Relaxed structures: amorphous Hf54Y36Sr10 oxide

A learned potential made each cell by melting and quenching, and DFT then relaxed it at 0 K.

A cell of the glass, with its volume free (Hf20O65Sr4Y14), relaxed in r2SCAN+rVV10:
103
Lattice="11.1852 0 0 0 11.1852 0 0 0 11.1852" pbc="T T T"
O 3.311 5.152 0.11
Y 5.37 0.992 0.27
O 9.343 5.99 0.346
Y 10.136 3.53 0.378
O 7.842 3.717 0.355
Hf 1.492 5.877 0.4
O 10.299 10.043 0.572
O 4.748 3.041 0.658
Y 6.423 8.383 1.061
Hf 8.665 0.104 1.325
O 0.136 7.552 1.329
O 6.309 5.824 1.565
O 1.428 10.788 1.578
Hf 3.207 9.704 1.651
O 9.425 2.002 1.807
O 0.2 4.824 1.769
O 4.207 0.119 1.992
O 6.844 1.256 1.969
Y 4.251 4.557 2.098
O 7.518 9.937 2.173
Hf 7.615 3.011 2.347
O 4.54 8.317 2.311
O 2.411 6.013 2.403
Hf 9.91 6.408 2.39
Hf 0.139 9.386 2.361
O 8.145 7.449 2.582
Sr 0.678 1.465 2.885
O 8.57 4.838 2.955
O 9.991 10.7 3.034
O 2.6 3.283 3.064
O 2.018 9.06 3.3
O 5.944 3.545 3.517
Hf 6.881 6.137 3.526
Hf 1.326 4.672 3.576
O 10.401 8.093 3.689
Sr 5.12 1.145 3.857
Y 3.389 7.348 3.982
O 10.648 5.589 4.116
Y 8.44 9.262 4.076
O 4.946 5.74 4.157
O 8.289 2.516 4.253
O 0.081 3.174 4.626
O 6.853 7.737 4.941
Hf 9.373 4.133 4.995
O 7.034 10.832 5.033
O 1.999 5.837 5.085
O 7.548 5.169 5.246
O 1.407 0.67 5.376
O 9.891 0.471 5.646
Hf 5.638 4.174 5.584
Y 11.074 7.131 5.657
O 3.717 8.668 5.663
O 4.163 0.09 5.851
Hf 8.034 1.207 5.91
Hf 2.414 10.217 6.023
O 3.907 3.394 6.114
Y 5.654 9.485 6.21
Hf 0.023 1.86 6.3
O 9.131 8.221 6.277
O 6.346 2.417 6.438
O 9.641 5.601 6.541
O 0.923 8.866 6.541
O 9.294 2.824 6.59
Hf 7.814 6.728 6.784
O 5.895 5.667 6.984
Y 2.434 4.733 7.053
O 0.61 3.614 7.417
Sr 10.115 10.147 7.414
Y 4.4 1.548 7.541
O 0.973 6.443 7.525
O 8.023 0.27 7.74
O 6.561 8.117 7.798
O 2.472 10.205 8.036
O 0.317 1.015 8.176
O 5.272 10.595 8.195
Hf 1.578 8.11 8.483
O 3.703 5.319 8.65
Y 10.481 5.279 8.593
Hf 5.226 6.622 8.698
O 3.648 7.958 8.69
O 2.837 2.845 8.784
O 8.374 6.127 8.874
Sr 7.736 2.511 9.003
Hf 0.852 2.63 9.283
O 0.088 9.283 9.255
Y 7.151 10.083 9.313
O 5.367 2.097 9.405
O 9.965 3.319 9.409
Hf 3.904 9.896 9.547
O 6.065 4.704 9.579
Hf 4.282 3.791 9.994
O 0.749 6.921 9.987
O 3.216 0.386 10.332
O 0.808 4.421 10.367
O 5.957 7.079 10.476
Y 1.016 10.907 10.579
O 7.745 0.506 10.726
Y 10.071 8.093 10.693
O 8.053 8.673 10.665
Hf 7.383 5.613 10.828
O 5.444 9.907 10.885
O 2.549 9.059 10.97
O 0.424 1.777 11.064

A cell of the glass, with its volume free (Hf20O62Sr4Y12), relaxed in r2SCAN+rVV10:
98
Lattice="11.0883 0 0 0 11.0883 0 0 0 11.0883" pbc="T T T"
Y 3.952 3.625 0.108
O 4.408 10.128 0.25
O 10.296 5.263 0.372
O 1.818 8.111 0.416
Hf 0.671 3.886 0.475
O 5.81 4.966 0.556
O 1.809 2.179 0.792
O 2.28 5.122 0.785
Hf 2.744 9.786 1.085
Y 8.083 5.064 1.167
O 4.72 2.051 1.506
O 7.28 11.038 1.487
Y 8.874 1.543 1.65
Sr 0.439 6.987 2.018
Sr 5.085 6.974 2.138
O 10.701 0.28 2.177
O 7.821 3.297 2.442
O 10.984 3.263 2.457
O 2.502 0.008 2.658
Hf 1.079 1.57 2.668
O 3.08 8.39 2.675
O 9.496 5.735 2.805
O 7.01 5.862 3.013
O 7.389 8.554 3.01
Hf 4.202 1.357 3.297
O 4.926 10.456 3.301
Hf 6.913 10.397 3.358
O 2.677 2.625 3.613
Hf 6.261 4.031 3.648
O 10.184 8.184 3.724
O 8.438 0.55 3.793
O 4.53 5.064 3.885
Hf 8.406 7.083 3.974
O 5.91 1.962 4.088
Hf 10.374 4.486 4.067
O 0.96 5.488 4.104
Hf 3.089 9.623 4.222
Y 10.276 10.395 4.272
O 0.585 1.082 4.597
Y 2.72 4.359 5.013
O 1.316 9.307 5.134
O 3.538 0.361 5.226
O 7.127 4.032 5.344
O 9.653 5.952 5.381
O 9.727 3.138 5.476
O 6.803 10.125 5.63
Y 7.787 1.829 5.669
O 7.217 7.041 5.659
Y 0.155 7.464 5.792
O 4.046 8.9 5.805
O 9.601 0.49 6.136
O 9.495 8.964 6.131
Hf 0.074 1.857 6.375
Hf 5.1 10.918 6.351
O 1.218 3.481 6.524
Sr 4.817 6.498 6.497
O 4.127 4.041 6.664
O 1.822 6.142 6.722
O 5.796 1.59 6.81
Y 8.299 5.059 6.928
Hf 7.69 8.471 7.069
Y 2.322 9.724 7.234
O 1.072 0.412 7.55
Hf 10.06 10.4 7.726
O 7.681 2.952 7.77
O 0.36 8.831 7.833
Hf 5.462 3.308 7.894
O 6.327 5.196 7.985
Hf 1.01 4.817 8.052
O 8.739 7.017 8.077
O 4.225 10.519 8.058
O 5.982 7.925 8.246
O 10.197 1.746 8.296
O 10.126 4.642 8.329
O 8.294 9.892 8.318
O 2.805 8.492 9.03
O 0.713 6.477 9.331
Hf 8.872 2.854 9.403
O 4.238 5.114 9.463
Hf 4.872 9.158 9.489
O 4.917 2.418 9.62
O 1.511 3.623 9.624
O 10.5 10.475 9.735
Y 0.782 1.234 9.815
Hf 9.628 6.307 9.787
O 6.382 10.303 9.799
Hf 6.167 6.018 9.876
Hf 0.708 8.846 9.889
O 8.12 4.7 9.956
Y 2.828 6.568 10.215
O 1.726 10.537 10.645
O 7.822 1.837 10.716
O 4.87 7.45 10.716
O 7.785 6.968 10.841
O 10.256 7.977 10.803
Sr 8.348 9.465 10.83
O 10.334 2.493 10.918
Y 5.868 0.872 10.997

A cell of the glass, with its volume free (Hf20O64Sr3Y14), relaxed in r2SCAN+rVV10:
101
Lattice="11.0921 0 0 0 11.0921 0 0 0 11.0921" pbc="T T T"
O 0.386 2.425 0.077
O 9.325 0.672 0.443
O 6.147 0.656 0.703
O 9.464 7.674 0.724
Hf 9.524 9.637 0.705
O 3.099 0.104 0.818
O 7.971 2.906 0.832
O 7.394 5.581 1.092
Hf 4.207 5.833 1.083
O 5.154 3.884 1.202
O 2.749 7.27 1.217
Hf 3.686 9.119 1.232
Y 1.325 3.963 1.406
O 5.255 7.521 1.612
O 0.192 10.228 1.628
O 0.443 5.852 1.81
Hf 7.876 0.911 1.903
Y 4.435 1.277 1.989
O 8.078 10.023 2.131
Y 9.352 6.095 2.234
Hf 6.99 3.987 2.378
O 3.175 5.169 2.769
O 4.711 10.201 2.777
O 6.456 1.997 2.869
O 8.798 4.206 3.099
O 2.354 8.966 3.052
O 0.798 2.968 3.182
Y 1.76 6.802 3.319
O 2.491 0.467 3.522
Sr 6.535 8.578 3.459
O 8.993 1.119 3.555
Hf 0.77 10.31 3.553
O 8.326 7.12 3.745
O 3.86 2.567 3.797
O 6.094 4.231 4.147
O 10.211 9.364 4.191
Hf 1.932 2.138 4.549
Hf 3.612 10.109 4.509
Hf 4.068 4.49 4.56
Sr 9.853 3.049 4.786
O 0.083 6.308 4.763
O 0.274 0.745 4.853
O 6.917 10.999 4.856
Y 5.944 1.989 5.025
Hf 8.961 10.797 4.954
O 2.109 4.275 5.122
O 4.985 6.213 5.14
Y 9.442 7.557 5.43
O 4.976 8.888 5.363
O 1.806 9.61 5.413
O 4.321 0.35 5.827
O 2.423 7.025 5.899
O 7.724 2.993 6.025
O 4.668 3.462 6.241
O 7.996 9.174 6.176
Y 6.651 4.901 6.324
Hf 1.022 5.401 6.388
O 9.344 0.859 6.506
O 1.866 2.018 6.572
O 8.5 5.972 6.586
Hf 4.373 7.364 6.647
Hf 6.197 10.307 6.674
O 10.668 9.418 6.994
O 10.69 4.191 7.13
Hf 1.344 8.466 7.063
Y 0.461 0.453 7.227
O 6.175 1.282 7.151
Y 3.866 1.793 7.704
Hf 8.038 1.883 7.721
O 5.2 5.905 7.723
O 0.079 6.849 7.703
O 5.303 8.807 7.845
O 2.173 4.742 7.987
O 2.128 10.011 8.026
O 7.55 10.7 8.242
Hf 9.317 5.415 8.346
O 3.027 7.495 8.37
O 7.808 4.038 8.516
Y 9.026 9.082 8.523
O 10.027 1.841 8.759
O 4.693 0.071 8.949
Y 0.828 3.249 8.916
Hf 3.802 5.237 9.046
O 1.818 1.338 9.05
Hf 3.732 9.352 9.146
O 4.547 3.404 9.177
O 8.457 7.014 9.209
O 7.386 1.751 9.695
O 10.233 4.43 9.972
O 10.616 9.694 10.007
Hf 6.424 10.925 10.024
Y 6.38 3.714 10.355
O 5.276 5.913 10.388
O 7.815 9.468 10.493
Hf 9.486 2.446 10.614
O 2.386 9.163 10.646
Sr 0.82 7.218 10.728
O 5.107 9.223 10.703
Y 1.225 0.096 10.811
O 2.691 5.035 10.842
Y 6.972 7.391 10.944

A cell of the glass, with its volume free (Hf20O65Sr4Y14), relaxed in r2SCAN+rVV10:
103
Lattice="11.1341 0 0 0 11.1341 0 0 0 11.1341" pbc="T T T"
O 3.496 2.333 0.129
O 1.501 7.278 0.128
O 9.736 10.996 0.062
O 3.374 5.069 0.226
O 9.086 7.228 0.173
Y 4.971 9.008 0.433
O 0.589 2.315 0.651
O 5.887 4.333 0.737
O 6.185 0.77 0.761
O 0.557 4.94 0.936
Hf 2.121 3.653 1.031
Hf 0.292 0.341 1.184
Hf 6.786 2.667 1.312
Hf 10.08 3.669 1.26
Hf 4.087 0.83 1.415
Hf 5.18 6.097 1.392
O 1.079 9.533 1.392
O 8.788 2.076 1.466
Y 8.157 10.705 1.509
O 6.633 7.44 1.615
O 3.687 7.549 1.675
Hf 8.745 7.08 2.17
Hf 1.579 7.52 2.222
O 2.281 0.701 2.378
O 8.989 4.972 2.413
O 5.068 2.242 2.502
O 4.632 10.261 2.511
O 8.552 9.002 2.646
O 10.195 0.214 2.739
O 10.774 7.221 2.698
O 2.591 3.609 2.89
O 10.869 2.899 3.173
O 5.616 5.501 3.242
O 7.372 2.837 3.295
O 7.477 0.373 3.613
Hf 9.178 1.827 3.705
O 2.266 6.23 3.696
O 1.847 8.779 3.839
Sr 6.345 8.642 3.919
Hf 3.136 10.409 3.923
Hf 5.927 1.574 4.24
Y 3.981 4.638 4.316
O 8.093 6.862 4.254
Sr 10.327 9.371 4.264
Y 1.711 2.232 4.369
Y 7.454 4.732 4.396
Sr 10.939 5.295 4.457
O 3.952 0.995 4.674
O 1.357 0.069 4.869
O 4.129 9.133 5.128
O 5.688 3.319 5.22
O 9.082 3.305 5.185
Hf 2.726 7.482 5.299
O 9.56 0.775 5.493
O 4.314 6.353 5.742
O 7.99 9.24 5.675
O 3.078 3.402 5.843
O 10.294 7.302 5.807
O 0.563 3.268 5.971
O 6.218 0.582 6.138
O 1.436 6.253 6.289
O 7.66 5.467 6.453
Hf 8.375 7.333 6.452
Hf 8.042 11.025 6.512
Hf 1.195 10.736 6.741
Hf 10.044 2.502 6.825
O 1.958 8.758 6.811
Y 4.577 2.09 6.962
O 10.646 9.626 7.021
O 2.941 0.212 7.427
Y 1.901 4.388 7.443
Y 5.729 5.688 7.405
Hf 0.264 7.638 7.471
Sr 4.665 9.555 7.529
O 6.605 7.736 7.641
O 0.166 1.026 7.783
O 8.409 1.74 7.975
O 5.992 3.488 8.03
O 9.914 4.044 8.052
O 9.439 7.191 8.319
O 8.104 10.276 8.362
O 3.125 2.937 8.607
O 3.848 5.43 8.56
O 5.013 0.742 8.887
O 1.246 6.159 8.876
Hf 8.093 3.796 8.978
Y 10.214 10.612 9.09
O 7.061 5.455 9.31
O 0.285 8.731 9.351
Y 2.832 1.019 9.475
O 3.334 8.553 9.58
Y 6.927 0.547 9.674
Y 7.49 7.593 9.758
Y 4.89 3.771 9.902
Hf 3.094 6.571 9.977
Y 10.672 6.178 10.31
O 1.022 11.127 10.282
O 7.094 2.653 10.359
O 9.369 4.275 10.625
O 5.149 6.991 10.562
Hf 1.73 9.26 10.622
O 6.895 9.6 10.772
O 3.483 10.624 11.115

A cell of the glass, with its volume free (Hf20O62Sr4Y12), relaxed in r2SCAN+rVV10:
98
Lattice="11.0144 0 0 0 11.0144 0 0 0 11.0144" pbc="T T T"
Y 4.181 3.078 0.004
O 2.963 9.256 0.052
O 8.251 3.986 0.211
O 0.666 3.774 0.291
O 5.623 4.696 0.326
O 3.084 6.471 0.299
O 5.749 7.288 0.403
Hf 0.319 1.759 0.459
O 8.276 8.861 0.468
O 5.934 10.514 0.768
Hf 8.627 10.918 0.812
Hf 9.914 4.825 1.028
O 10.563 10.935 1.316
Hf 1.906 7.771 1.374
Y 3.632 10.845 1.369
Hf 6.585 8.686 1.582
Y 6.855 3.354 1.733
Hf 4.658 5.892 1.694
O 1.789 1.15 1.83
O 3.469 4.151 1.834
O 0.528 6.142 1.863
O 7.924 1.416 2.128
O 5.157 1.841 2.267
O 10.375 2.968 2.296
O 8.834 5.845 2.466
O 2.364 9.467 2.498
Y 1.464 4.098 2.679
O 7.774 9.987 2.683
O 3.343 6.981 2.887
O 5.089 9.611 2.889
Hf 0.748 10.549 2.934
O 6.137 7.235 2.978
O 10.936 8.674 3.042
O 5.713 4.704 3.12
Hf 6.253 0.354 3.152
Hf 10.36 6.799 3.586
Hf 9.179 2.154 3.745
O 10.348 0.453 4.098
Y 4.449 2.999 4.113
O 8.031 3.787 4.08
O 0.157 5.076 4.175
Hf 7.134 5.793 4.275
Hf 4.494 8.043 4.253
O 2.424 3.488 4.546
O 4.642 0.783 4.593
O 7.535 0.954 4.635
O 1.802 0.189 4.679
O 8.606 7.258 4.722
Sr 8.848 9.705 4.856
O 5.369 6.588 5.301
O 2.781 8.522 5.427
O 10.177 2.55 5.501
O 10.96 7.343 5.554
O 5.115 9.517 5.614
Hf 3.33 10.539 5.847
O 5.847 3.084 5.873
Hf 0.395 0.877 5.987
Y 0.856 4.173 6.007
O 7.631 5.596 6.239
Y 6.101 0.863 6.392
Y 8.245 3.549 6.587
O 10.227 10.539 6.68
Hf 9.417 6.655 6.832
Hf 1.592 7.525 6.788
O 2.16 5.672 7.007
O 7.584 10.176 6.981
O 1.345 2.315 7.117
O 10.067 4.862 7.153
Sr 6.306 8.086 7.196
O 4.07 0.784 7.297
Sr 4.672 4.723 7.265
O 1.807 10.722 7.333
O 9.01 1.885 8.01
O 10.977 7.456 8.094
Hf 8.944 10.929 8.183
O 6.42 1.505 8.421
O 8.269 7.274 8.415
O 2.558 8.125 8.436
Hf 2.63 1.583 8.479
O 7.383 4.07 8.605
O 5.416 6.385 8.722
O 5.35 9.497 8.979
O 3.245 3.406 9.057
Y 1.352 9.697 9.458
O 10.187 10.014 9.455
Sr 1.23 5.609 9.592
Hf 7.869 2.459 9.704
Hf 5.713 0.212 9.796
Y 4.227 7.834 9.828
O 1.249 0.997 9.873
Y 7.128 5.754 9.889
O 7.798 0.101 9.956
Y 9.676 7.982 10.001
O 3.849 0.943 10.29
O 9.797 5.868 10.42
O 0.676 8.037 10.846
O 9.449 1.67 10.853
O 6.25 2.162 10.88

A cell of the glass, with its volume free (Hf20O64Sr3Y14), relaxed in r2SCAN+rVV10:
101
Lattice="11.1541 0 0 0 11.1541 0 0 0 11.1541" pbc="T T T"
O 0.211 5.507 0.129
O 5.02 9.027 0.136
O 4.196 0.654 0.406
Hf 5.992 10.839 0.434
O 9.979 10.975 0.401
O 0.565 2.558 0.468
O 9.89 7.744 0.501
Hf 2.281 1.435 0.6
O 6.699 1.516 0.671
O 5.977 3.925 0.736
O 6.34 6.691 0.947
O 9.057 2.223 1.344
Y 2.027 4.914 1.33
O 9.108 5.071 1.272
O 7.667 9.803 1.39
O 3.115 2.963 1.644
O 1.482 7.072 1.804
O 1.962 0.039 1.995
Hf 10.516 6.642 2.031
Y 5.181 2.306 2.176
Y 5.946 8.391 2.327
O 5.348 10.578 2.448
Y 7.164 5.321 2.477
Y 8.895 0.317 2.566
Hf 9.844 3.535 2.58
O 3.635 8.534 2.712
O 0.264 4.754 2.942
O 8.83 6.736 3.231
Hf 3.273 10.537 3.22
O 7.204 1.336 3.621
O 5.681 3.89 3.69
O 2.888 5.609 3.677
Hf 2.147 7.525 3.659
O 0.046 7.715 3.679
O 10.15 2.026 3.804
O 4.258 1.046 3.938
O 8.501 4.165 3.924
O 5.91 6.667 3.898
O 7.032 9.373 4.224
O 10.109 10.638 4.188
O 1.904 9.65 4.383
Hf 6.007 11.073 4.46
Hf 4.621 5.271 4.756
O 1.537 1.825 4.932
Y 1.272 4.018 5.008
Hf 11.13 9.214 5.044
Y 9.279 5.997 5.279
O 4.577 9.783 5.298
Y 7.299 2.845 5.393
Hf 10.904 1.181 5.487
Y 6.157 8.084 5.743
O 1.673 7.689 5.781
O 0.092 5.543 5.934
O 3.243 4.161 5.96
Sr 3.654 1.766 6.141
O 6.123 1.01 6.167
O 4.352 6.842 6.166
O 5.826 4.519 6.34
O 10.099 8.019 6.348
O 0.32 10.613 6.477
O 8.941 1.276 6.568
O 11.096 2.884 6.695
O 8.685 4.315 6.714
O 7.692 6.713 6.827
Y 2.973 9.282 6.763
Hf 0.694 6.858 7.412
O 7.181 9.251 7.456
O 2.629 0.195 7.637
Y 3.958 5.295 7.775
Hf 9.442 2.752 7.911
Hf 7.061 4.968 7.891
Y 7.296 0.322 7.981
O 7.246 2.894 7.989
Hf 8.852 8.12 7.972
O 1.94 5.614 8.258
O 1.446 8.523 8.348
O 4.296 9.556 8.546
O 10.16 6.556 8.609
Y 0.57 10.591 8.679
O 5.602 6.43 8.831
O 10.898 1.453 8.981
O 9.701 9.66 8.993
Sr 1.147 3.599 9.235
O 5.205 3.991 9.213
O 5.601 1.049 9.306
Hf 3.658 0.278 9.361
Y 5.953 8.504 9.386
O 8.377 1.631 9.622
O 9.94 3.833 9.628
O 2.799 2.063 9.814
O 8.092 7.631 9.798
O 7.578 4.837 9.912
O 7.215 10.225 10.03
Hf 6.607 2.696 10.104
Hf 9.519 5.689 10.407
O 2.034 10.71 10.377
Hf 10.035 1.696 10.822
Hf 5.435 5.489 10.768
Hf 8.894 9.344 10.921
O 3.528 5.835 11.104
Sr 2.572 8.316 11.082
